Relaxed structures from a DFT study of H2O adsorbed on bare W(110)

They can include metastable forms and reference structures, such as a clean host or a free molecule. Learned potentials proposed many of the starting structures, and made any amorphous part.

A slab (H2OW64), relaxed in r2SCAN+rVV10 with the first 32 atoms held:
67
Lattice="10.9511 0 0 -3.6504 10.3248 0 0 0 24" pbc="T T F"
W 0.913 1.291 5
W 3.65 1.291 5
W 6.388 1.291 5
W 9.126 1.291 5
W 0 3.872 5
W 2.738 3.872 5
W 5.476 3.872 5
W 8.213 3.872 5
W -0.913 6.453 5
W 1.825 6.453 5
W 4.563 6.453 5
W 7.301 6.453 5
W -1.825 9.034 5
W 0.913 9.034 5
W 3.65 9.034 5
W 6.388 9.034 5
W 0 0 7.235
W 2.738 0 7.235
W 5.476 0 7.235
W 8.213 0 7.235
W -0.913 2.581 7.235
W 1.825 2.581 7.235
W 4.563 2.581 7.235
W 7.301 2.581 7.235
W -1.825 5.162 7.235
W 0.913 5.162 7.235
W 3.65 5.162 7.235
W 6.388 5.162 7.235
W -2.738 7.744 7.235
W 0 7.744 7.235
W 2.738 7.744 7.235
W 5.476 7.744 7.235
W 0.913 1.29 9.479
W 3.65 1.289 9.475
W 6.388 1.292 9.478
W 9.126 1.29 9.478
W 0 3.872 9.478
W 2.737 3.869 9.475
W 5.476 3.873 9.476
W 8.213 3.872 9.48
W -0.914 6.453 9.478
W 1.825 6.454 9.479
W 4.552 6.461 9.482
W 7.3 6.452 9.475
W -1.824 9.035 9.475
W 0.924 9.026 9.484
W 3.65 9.034 9.479
W 6.39 9.036 9.475
W 0.003 0.001 11.643
W 5.48 0.016 11.627
W 8.224 0.012 11.637
W -0.912 2.581 11.648
W 1.826 2.578 11.643
W 4.564 2.582 11.642
W 7.302 2.586 11.645
W 0.905 5.148 11.637
W 3.645 5.146 11.623
W 6.382 5.166 11.645
W 9.122 5.159 11.645
W -0.014 7.733 11.627
W 8.212 7.742 11.642
W 5.488 7.754 11.623
W -0.909 10.322 11.642
W 2.735 7.745 11.74
O 2.702 7.76 14.002
H 2.627 6.845 14.309
H 3.549 8.108 14.319

A slab (H2OW64), relaxed in r2SCAN+rVV10 with the first 32 atoms held:
67
Lattice="10.9511 0 0 -3.6504 10.3248 0 0 0 24" pbc="T T F"
W 0.913 1.291 5
W 3.65 1.291 5
W 6.388 1.291 5
W 9.126 1.291 5
W 0 3.872 5
W 2.738 3.872 5
W 5.476 3.872 5
W 8.213 3.872 5
W -0.913 6.453 5
W 1.825 6.453 5
W 4.563 6.453 5
W 7.301 6.453 5
W -1.825 9.034 5
W 0.913 9.034 5
W 3.65 9.034 5
W 6.388 9.034 5
W 0 0 7.235
W 2.738 0 7.235
W 5.476 0 7.235
W 8.213 0 7.235
W -0.913 2.581 7.235
W 1.825 2.581 7.235
W 4.563 2.581 7.235
W 7.301 2.581 7.235
W -1.825 5.162 7.235
W 0.913 5.162 7.235
W 3.65 5.162 7.235
W 6.388 5.162 7.235
W -2.738 7.744 7.235
W 0 7.744 7.235
W 2.738 7.744 7.235
W 5.476 7.744 7.235
W 0.912 1.291 9.48
W 3.65 1.291 9.478
W 6.387 1.288 9.475
W 9.127 1.291 9.476
W -0.001 3.871 9.476
W 2.737 3.871 9.478
W 5.476 3.872 9.479
W 8.202 3.88 9.482
W 4.574 6.445 9.484
W -0.911 6.455 9.475
W 1.826 6.454 9.475
W 7.3 6.453 9.479
W -1.825 9.034 9.478
W 0.913 9.034 9.479
W 3.65 9.033 9.475
W 6.388 9.035 9.478
W 0.001 0.005 11.645
W 2.738 0 11.648
W 8.214 0.001 11.642
W 1.821 2.578 11.645
W 4.556 2.567 11.637
W 7.295 2.566 11.623
W 10.033 2.585 11.645
W -1.812 5.173 11.623
W 0.912 5.161 11.641
W 3.637 5.152 11.627
W 0.003 7.744 11.643
W 2.742 7.741 11.642
W -2.727 7.756 11.636
W 5.481 7.76 11.627
W 1.826 10.321 11.643
W 6.385 5.165 11.741
O 6.358 5.189 14.001
H 6.314 4.274 14.317
H 7.196 5.565 14.309

A slab (H2OW64), relaxed in r2SCAN+rVV10 with the first 32 atoms held:
67
Lattice="10.9511 0 0 -3.6504 10.3248 0 0 0 24" pbc="T T F"
W 0.913 1.291 5
W 3.65 1.291 5
W 6.388 1.291 5
W 9.126 1.291 5
W 0 3.872 5
W 2.738 3.872 5
W 5.476 3.872 5
W 8.213 3.872 5
W -0.913 6.453 5
W 1.825 6.453 5
W 4.563 6.453 5
W 7.301 6.453 5
W -1.825 9.034 5
W 0.913 9.034 5
W 3.65 9.034 5
W 6.388 9.034 5
W 0 0 7.235
W 2.738 0 7.235
W 5.476 0 7.235
W 8.213 0 7.235
W -0.913 2.581 7.235
W 1.825 2.581 7.235
W 4.563 2.581 7.235
W 7.301 2.581 7.235
W -1.825 5.162 7.235
W 0.913 5.162 7.235
W 3.65 5.162 7.235
W 6.388 5.162 7.235
W -2.738 7.744 7.235
W 0 7.744 7.235
W 2.738 7.744 7.235
W 5.476 7.744 7.235
W 0.913 1.29 9.479
W 3.651 1.291 9.478
W 6.389 1.292 9.476
W 9.137 1.282 9.482
W 0.001 3.874 9.475
W 2.738 3.872 9.478
W 5.476 3.871 9.48
W 8.213 3.871 9.476
W -0.912 6.454 9.475
W 1.825 6.453 9.479
W 4.563 6.453 9.478
W 7.301 6.452 9.478
W -1.836 9.042 9.484
W 0.912 9.034 9.475
W 3.648 9.033 9.475
W 6.389 9.034 9.479
W 2.752 0.01 11.627
W 5.476 0.001 11.642
W -0.907 2.597 11.623
W 1.833 2.595 11.637
W 4.567 2.584 11.645
W 7.307 2.577 11.645
W -1.825 5.161 11.642
W 0.912 5.166 11.643
W 3.65 5.162 11.648
W 6.387 5.157 11.644
W -0.004 7.746 11.641
W 2.734 7.743 11.643
W 5.465 7.732 11.636
W 8.208 7.727 11.627
W 4.55 10.314 11.623
W -3.648 10.322 11.74
O -3.619 10.303 14.001
H 0.101 0.893 14.312
H 6.486 9.95 14.314

A slab (H2OW64), relaxed in rev-vdW-DF2 with the first 32 atoms held:
67
Lattice="10.9873 0 0 -3.6624 10.3589 0 0 0 24.0792" pbc="T T F"
W 0.916 1.295 5.016
W 3.662 1.295 5.016
W 6.409 1.295 5.016
W 9.156 1.295 5.016
W 0 3.885 5.016
W 2.747 3.885 5.016
W 5.494 3.885 5.016
W 8.24 3.885 5.016
W -0.916 6.474 5.016
W 1.831 6.474 5.016
W 4.578 6.474 5.016
W 7.325 6.474 5.016
W -1.831 9.064 5.016
W 0.916 9.064 5.016
W 3.662 9.064 5.016
W 6.409 9.064 5.016
W 0 0 7.259
W 2.747 0 7.259
W 5.494 0 7.259
W 8.24 0 7.259
W -0.916 2.59 7.259
W 1.831 2.59 7.259
W 4.578 2.59 7.259
W 7.325 2.59 7.259
W -1.831 5.179 7.259
W 0.916 5.179 7.259
W 3.662 5.179 7.259
W 6.409 5.179 7.259
W -2.747 7.77 7.259
W 0 7.77 7.259
W 2.747 7.77 7.259
W 5.494 7.77 7.259
W 0.916 1.295 9.505
W 3.662 1.293 9.502
W 6.41 1.296 9.505
W 9.156 1.294 9.504
W 0 3.885 9.504
W 2.745 3.881 9.502
W 5.494 3.885 9.502
W 8.24 3.885 9.507
W -0.917 6.473 9.505
W 1.831 6.475 9.506
W 4.567 6.482 9.508
W 7.324 6.473 9.502
W -1.83 9.064 9.502
W 0.927 9.056 9.51
W 3.662 9.064 9.506
W 6.412 9.066 9.502
W 0.003 0.001 11.675
W 5.499 0.016 11.661
W 8.252 0.012 11.671
W -0.916 2.59 11.68
W 1.831 2.586 11.675
W 4.579 2.591 11.673
W 7.326 2.595 11.676
W 0.908 5.165 11.671
W 3.657 5.163 11.656
W 6.403 5.184 11.676
W 9.152 5.177 11.676
W -0.014 7.758 11.66
W 5.507 7.78 11.656
W 8.24 7.768 11.672
W -0.912 10.356 11.673
W 2.742 7.772 11.759
O 2.73 7.778 14.045
H 2.677 6.844 14.337
H 3.598 8.127 14.34

A slab (H2OW64), relaxed in vdW-DF2 with the first 32 atoms held:
67
Lattice="11.2424 0 0 -3.7475 10.5994 0 0 0 24.6384" pbc="T T F"
W 0.937 1.325 5.133
W 3.747 1.325 5.133
W 6.558 1.325 5.133
W 9.369 1.325 5.133
W 0 3.975 5.133
W 2.811 3.975 5.133
W 5.622 3.975 5.133
W 8.431 3.975 5.133
W -0.937 6.625 5.133
W 1.873 6.625 5.133
W 4.684 6.625 5.133
W 7.495 6.625 5.133
W -1.874 9.274 5.133
W 0.937 9.274 5.133
W 3.747 9.274 5.133
W 6.558 9.274 5.133
W 0 0 7.427
W 2.811 0 7.427
W 5.622 0 7.427
W 8.431 0 7.427
W -0.937 2.65 7.427
W 1.873 2.65 7.427
W 4.684 2.65 7.427
W 7.495 2.65 7.427
W -1.874 5.299 7.427
W 0.937 5.299 7.427
W 3.747 5.299 7.427
W 6.558 5.299 7.427
W -2.811 7.95 7.427
W 0 7.95 7.427
W 2.811 7.95 7.427
W 5.622 7.95 7.427
W 0.937 1.325 9.73
W 3.747 1.323 9.726
W 6.558 1.326 9.729
W 9.368 1.324 9.729
W 0 3.975 9.729
W 2.809 3.972 9.727
W 5.622 3.976 9.726
W 8.432 3.975 9.731
W -0.938 6.624 9.729
W 1.875 6.627 9.732
W 4.673 6.633 9.733
W 7.494 6.623 9.726
W -1.873 9.275 9.726
W 0.948 9.267 9.735
W 3.746 9.273 9.732
W 6.56 9.276 9.727
W 5.627 0.018 11.935
W 8.444 0.014 11.947
W 4.685 2.651 11.948
W 0.928 5.284 11.947
W 3.742 5.281 11.932
W -0.016 7.938 11.935
W 8.431 7.949 11.948
W 5.636 7.961 11.932
W -0.933 10.596 11.948
W 0.004 0.002 11.951
W -0.937 2.65 11.957
W 1.873 2.646 11.951
W 7.497 2.655 11.952
W 6.552 5.304 11.951
W 9.364 5.296 11.952
W 2.807 7.952 12.032
O 2.774 7.965 14.425
H 2.676 7.053 14.758
H 3.623 8.302 14.769

A slab (H2OW64), relaxed in RPBE with the first 32 atoms held:
67
Lattice="11.0749 0 0 -3.6916 10.4415 0 0 0 24.2712" pbc="T T F"
W 0.923 1.306 5.057
W 3.691 1.306 5.057
W 6.46 1.306 5.057
W 9.229 1.306 5.057
W 0 3.916 5.057
W 2.769 3.916 5.057
W 5.538 3.916 5.057
W 8.306 3.916 5.057
W -0.923 6.526 5.057
W 1.846 6.526 5.057
W 4.615 6.526 5.057
W 7.383 6.526 5.057
W -1.846 9.136 5.057
W 0.923 9.136 5.057
W 3.691 9.136 5.057
W 6.46 9.136 5.057
W 0 0 7.317
W 2.769 0 7.317
W 5.538 0 7.317
W 8.306 0 7.317
W -0.923 2.61 7.317
W 1.846 2.61 7.317
W 4.615 2.61 7.317
W 7.384 2.61 7.317
W -1.846 5.22 7.317
W 0.923 5.22 7.317
W 3.691 5.22 7.317
W 6.46 5.22 7.317
W -2.769 7.831 7.317
W 0 7.831 7.317
W 2.769 7.831 7.317
W 5.538 7.831 7.317
W 0.923 1.305 9.584
W 3.691 1.304 9.581
W 6.461 1.306 9.584
W 9.229 1.305 9.583
W 0 3.916 9.583
W 2.768 3.913 9.581
W 5.538 3.917 9.581
W 8.306 3.916 9.586
W -0.924 6.525 9.584
W 1.846 6.527 9.587
W 4.603 6.534 9.588
W 7.382 6.525 9.581
W -1.845 9.137 9.581
W 0.934 9.129 9.59
W 3.691 9.136 9.586
W 6.463 9.138 9.581
W 3.686 5.204 11.75
W 5.551 7.841 11.749
W 0.003 0.001 11.767
W 5.542 0.016 11.753
W 8.316 0.011 11.763
W -0.923 2.61 11.772
W 1.846 2.607 11.767
W 4.615 2.611 11.765
W 7.385 2.615 11.769
W 0.915 5.207 11.763
W 6.455 5.224 11.769
W 9.225 5.218 11.769
W -0.015 7.82 11.753
W 8.304 7.83 11.765
W -0.92 10.439 11.765
W 2.765 7.833 11.859
O 2.735 7.832 14.227
H 2.646 6.889 14.467
H 3.636 8.096 14.497
